Relaxed structures from a DFT study of gaseous W(CO)5(CNMe); name: pentacarbonyl(methyl isocyanide)tungsten

They can include metastable forms and fragments. An ion may have rearranged or come apart. Learned potentials proposed many of the starting structures.

The neutral form of W(CO)5(CNMe) (7 C, 3 H, 1 N, 5 O and 1 W atoms, singlet), relaxed in ωB97X-D3(BJ):
17
pbc="F F F"
W -0.898 -0.23 0.747
C -1.321 1.785 0.839
O -1.56 2.903 0.891
C -2.435 -0.618 2.028
O -3.299 -0.837 2.75
C -0.464 -2.241 0.645
O -0.225 -3.359 0.59
C -2.177 -0.422 -0.857
O -2.89 -0.529 -1.745
C 0.392 -0.034 2.342
O 1.107 0.074 3.229
C 0.711 0.179 -0.593
N 1.587 0.403 -1.322
C 2.658 0.678 -2.212
H 2.394 0.34 -3.225
H 2.856 1.759 -2.231
H 3.562 0.149 -1.877

The cation of W(CO)5(CNMe) (7 C, 3 H, 1 N, 5 O and 1 W atoms, charge +1, doublet), relaxed in ωB97X-D3(BJ):
17
pbc="F F F"
W -0.903 -0.231 0.76
C -1.391 1.81 0.777
O -1.662 2.908 0.771
C -2.49 -0.64 2.082
O -3.342 -0.861 2.792
C -0.386 -2.264 0.72
O -0.093 -3.357 0.709
C -2.213 -0.32 -0.877
O -2.917 -0.348 -1.763
C 0.438 -0.133 2.371
O 1.168 -0.097 3.235
C 0.73 0.187 -0.606
N 1.595 0.409 -1.335
C 2.668 0.682 -2.239
H 2.369 0.366 -3.248
H 2.87 1.762 -2.231
H 3.56 0.128 -1.918
